Relaxed structures: Pm-3m ScRh3(100) on P21/c NdS2(100)

2 cells of ScRh3(100) on 1 of NdS2(100), with [010] along [010]; the film is strained by +3.7% and +3.3% in the plane and −4.0% along its normal. The learned potential PET-MAD placed the film on the substrate, for up to three pairs of terminations. DFT then relaxed up to 6 Å on each side of the interface, with the rest of the substrate held and the rest of the film rigid, and the same atoms of each slab alone.

The interface (12 Nd, 18 Rh, 24 S and 6 Sc atoms), relaxed in r2SCAN+rVV10:
60
Lattice="4.0351 0 0 0 8.0378 0 0 0 48" pbc="T T F"
S 1.075 1.015 7.32
S 0.944 5.035 7.323
Nd 3.2 2.971 8.155
Nd 2.854 6.991 8.154
S 3.411 0.851 10.438
S 1.396 3.16 10.395
S 2.641 4.869 10.438
S 0.62 7.18 10.396
Nd 1.167 1.036 12.706
Nd 0.85 5.054 12.706
S 3.071 3.005 13.446
S 2.981 7.024 13.446
S 1.054 1.003 15.601
S 0.964 5.022 15.601
Nd 3.185 2.973 16.341
Nd 2.868 6.992 16.341
S 3.409 0.858 18.593
S 1.391 3.153 18.552
S 2.644 4.877 18.593
S 0.626 7.172 18.552
Nd 1.167 1.038 20.804
Nd 0.85 5.057 20.804
S 3.071 3.008 21.545
S 2.981 7.027 21.545
S 1.054 1.006 23.699
S 0.964 5.025 23.699
Nd 3.185 2.976 24.44
Nd 2.868 6.995 24.44
S 3.369 0.879 26.703
S 1.417 3.164 26.676
S 2.679 4.899 26.703
S 0.598 7.184 26.677
Nd 1.167 1.1 28.898
Nd 0.845 5.119 28.898
S 3.049 3.085 29.928
S 2.997 7.103 29.929
Rh 3.055 1.078 31.233
Rh 1.015 3.09 31.224
Rh 2.99 5.097 31.232
Rh 0.995 7.109 31.224
Sc 1.014 1.082 33.123
Sc 0.996 5.101 33.123
Rh 3.025 3.09 33.153
Rh 3.02 7.109 33.153
Rh 3.024 1.08 34.988
Rh 1.008 3.091 34.988
Rh 3.02 5.099 34.988
Rh 1.002 7.111 34.988
Sc 1.003 1.083 36.83
Sc 1.003 5.101 36.83
Rh 3.022 3.092 36.853
Rh 3.022 7.111 36.853
Rh 3.022 1.081 38.712
Rh 1.006 3.091 38.712
Rh 3.022 5.1 38.712
Rh 1.006 7.11 38.712
Sc 1.007 1.081 40.526
Rh 3.025 3.09 40.475
Sc 1.007 5.1 40.526
Rh 3.025 7.108 40.475

The strained slab of Pm-3m ScRh3(100) alone (18 Rh and 6 Sc atoms), relaxed in r2SCAN+rVV10:
24
Lattice="4.0351 0 0 0 8.0378 0 0 0 22.4" pbc="T T F"
Rh 3.02 1.091 6.605
Rh 1.003 3.104 6.607
Rh 3.02 5.11 6.605
Rh 1.003 7.123 6.607
Sc 1.002 1.094 8.354
Rh 3.02 3.102 8.398
Sc 1.002 5.113 8.354
Rh 3.02 7.121 8.398
Rh 3.02 1.093 10.24
Rh 1.003 3.103 10.24
Rh 3.02 5.112 10.24
Rh 1.003 7.122 10.24
Sc 1.001 1.094 12.083
Rh 3.021 3.103 12.107
Sc 1.001 5.113 12.083
Rh 3.021 7.122 12.107
Rh 3.021 1.092 13.965
Rh 1.004 3.103 13.965
Rh 3.021 5.111 13.965
Rh 1.004 7.122 13.965
Rh 3.023 3.101 15.729
Rh 3.023 7.12 15.729
Sc 1.006 1.093 15.78
Sc 1.006 5.112 15.78

The interface (12 Nd, 18 Rh, 24 S and 6 Sc atoms), relaxed in r2SCAN+rVV10:
60
Lattice="4.0351 0 0 0 8.0378 0 0 0 48" pbc="T T F"
S 1.075 1.015 7.218
S 0.944 5.035 7.221
Nd 3.2 2.971 8.053
Nd 2.854 6.991 8.052
S 3.411 0.851 10.336
S 1.396 3.16 10.293
S 2.641 4.869 10.336
S 0.62 7.18 10.294
Nd 1.167 1.036 12.604
Nd 0.85 5.054 12.604
S 3.071 3.005 13.344
S 2.981 7.024 13.344
S 1.054 1.003 15.499
S 0.964 5.022 15.499
Nd 3.185 2.973 16.239
Nd 2.868 6.992 16.239
S 3.409 0.858 18.491
S 1.391 3.153 18.45
S 2.644 4.877 18.491
S 0.626 7.172 18.45
Nd 1.167 1.038 20.702
Nd 0.85 5.057 20.702
S 3.071 3.008 21.443
S 2.981 7.027 21.443
S 1.054 1.006 23.597
S 0.964 5.025 23.597
Nd 3.185 2.976 24.338
Nd 2.868 6.995 24.338
S 3.356 0.884 26.641
S 1.437 3.159 26.603
S 2.694 4.903 26.641
S 0.579 7.179 26.603
Nd 1.184 1.108 28.764
Nd 0.83 5.126 28.763
S 3.071 3.081 29.83
S 2.978 7.1 29.83
Rh 1.014 3.078 31.334
Rh 0.999 7.096 31.334
Sc 3.047 1.071 31.662
Sc 3.001 5.09 31.662
Rh 1.016 1.073 33.335
Rh 3.028 3.082 33.318
Rh 0.997 5.092 33.335
Rh 3.02 7.101 33.318
Sc 3.026 1.074 35.194
Rh 1.012 3.083 35.193
Sc 3.021 5.093 35.194
Rh 1.001 7.101 35.193
Rh 1.006 1.072 37.06
Rh 3.025 3.084 37.059
Rh 1.006 5.091 37.06
Rh 3.025 7.103 37.059
Sc 3.026 1.077 38.923
Sc 3.026 5.096 38.923
Rh 1.006 3.083 38.95
Rh 1.006 7.101 38.95
Rh 1.007 1.067 40.673
Rh 3.024 3.084 40.673
Rh 1.007 5.086 40.673
Rh 3.024 7.103 40.673

The strained slab of Pm-3m ScRh3(100) alone (18 Rh and 6 Sc atoms), relaxed in r2SCAN+rVV10:
24
Lattice="4.0351 0 0 0 8.0378 0 0 0 22.4" pbc="T T F"
Sc 3.025 1.082 6.576
Sc 3.025 5.101 6.576
Rh 1.008 3.091 6.74
Rh 1.008 7.11 6.74
Rh 1.008 1.082 8.414
Rh 3.026 3.092 8.413
Rh 1.008 5.101 8.414
Rh 3.026 7.111 8.413
Sc 3.025 1.083 10.299
Sc 3.025 5.102 10.299
Rh 1.008 3.091 10.357
Rh 1.008 7.11 10.357
Rh 1.007 1.081 12.167
Rh 3.026 3.093 12.167
Rh 1.007 5.1 12.167
Rh 3.026 7.112 12.167
Sc 3.027 1.087 14.03
Sc 3.027 5.105 14.03
Rh 1.007 3.092 14.057
Rh 1.007 7.111 14.057
Rh 1.008 1.076 15.78
Rh 3.025 3.094 15.78
Rh 1.008 5.095 15.78
Rh 3.025 7.113 15.78
